Relaxed surfaces of Ge3Si5 (Pmma)

Miller indices refer to the conventional cell with roughly a = 3.9 Å, b = 3.9 Å, c = 22.1 Å. A slab's termination, or an adsorbate's site, needn't be the most stable one. Unless it was free, the lattice is the bulk crystal's, which may come from another functional.

A (001) slab (12 Ge and 20 Si atoms), relaxed in r2SCAN+rVV10:
32
Lattice="3.898 0 0 0 7.7942 0 0 0 34.5258" pbc="T T F"
Ge 3.897 0.556 6.705
Ge 3.897 6.013 7.478
Ge 1.948 0.832 8.26
Ge 1.948 4.891 8.349
Ge 1.948 2.828 9.687
Ge 1.948 6.854 9.944
Si 3.897 2.876 11.11
Si 3.897 6.759 11.3
Si 3.897 0.964 12.542
Si 3.897 4.77 12.541
Si 1.948 0.952 13.89
Si 1.948 4.786 13.881
Si 1.948 6.76 15.199
Si 1.948 2.874 15.26
Si 3.897 6.757 16.55
Si 3.897 2.877 16.594
Si 3.897 0.909 17.895
Si 3.897 4.828 17.935
Si 1.948 0.911 19.229
Si 1.948 4.825 19.287
Si 1.948 2.838 20.592
Si 1.948 6.796 20.611
Si 3.897 2.822 21.936
Si 3.897 6.808 21.956
Si 3.897 4.805 23.189
Si 3.897 0.932 23.377
Ge 1.948 4.899 24.544
Ge 1.948 0.884 24.799
Ge 1.948 2.941 26.145
Ge 1.948 6.679 26.222
Ge 3.897 4.066 27.012
Ge 3.897 6.407 27.777

A (110) slab (24 Ge and 40 Si atoms), relaxed in r2SCAN+rVV10:
64
Lattice="5.512 0 0 0 22.0647 0 0 0 23.5459" pbc="T T F"
Ge 4.479 20.361 6.543
Ge 4.39 4.099 6.654
Si 4.324 9.444 7.009
Si 4.349 14.87 7.033
Ge 2.812 0.041 7.369
Si 2.706 5.628 7.598
Si 2.739 11.004 7.646
Si 2.771 16.462 7.588
Ge 3.522 2.262 8.144
Ge 3.607 18.622 8.183
Ge 0.648 21.281 8.187
Si 0.564 4.921 8.265
Si 0.602 10.278 8.343
Si 0.658 15.692 8.328
Si 3.474 7.71 8.388
Si 3.516 13.109 8.371
Ge 4.908 0.772 9.614
Ge 2.03 19.826 9.638
Ge 1.994 3.481 9.65
Si 4.903 6.361 9.732
Si 1.98 8.92 9.748
Si 4.92 11.767 9.745
Si 2.016 14.326 9.734
Si 4.901 17.171 9.673
Si 3.397 4.982 10.993
Si 3.409 10.386 11.002
Si 3.433 15.802 10.996
Ge 3.421 21.381 10.974
Ge 0.685 2.111 11.172
Si 0.7 7.616 11.204
Si 0.735 13.032 11.191
Ge 0.742 18.45 11.156
Si 4.816 14.449 12.342
Ge 4.774 3.615 12.39
Si 4.781 9.033 12.355
Ge 4.831 19.954 12.374
Si 2.107 11.679 12.543
Ge 2.095 0.684 12.572
Si 2.082 6.263 12.55
Si 2.119 17.083 12.553
Si 3.5 7.739 13.812
Si 0.596 10.297 13.801
Si 3.536 13.145 13.798
Si 0.612 15.704 13.814
Ge 3.486 2.239 13.908
Si 0.615 4.894 13.873
Ge 3.522 18.584 13.895
Ge 0.608 21.293 13.931
Si 4.858 6.372 15.218
Si 1.999 8.956 15.175
Si 4.914 11.787 15.203
Si 2.041 14.355 15.158
Si 4.952 17.144 15.281
Ge 4.868 0.784 15.359
Ge 1.908 3.443 15.363
Ge 1.994 19.803 15.402
Si 2.777 11.06 15.9
Si 2.81 16.436 15.948
Si 2.745 5.602 15.958
Ge 2.704 22.023 16.177
Si 1.166 7.195 16.513
Si 1.192 12.621 16.537
Ge 1.126 17.966 16.892
Ge 1.037 1.703 17.003
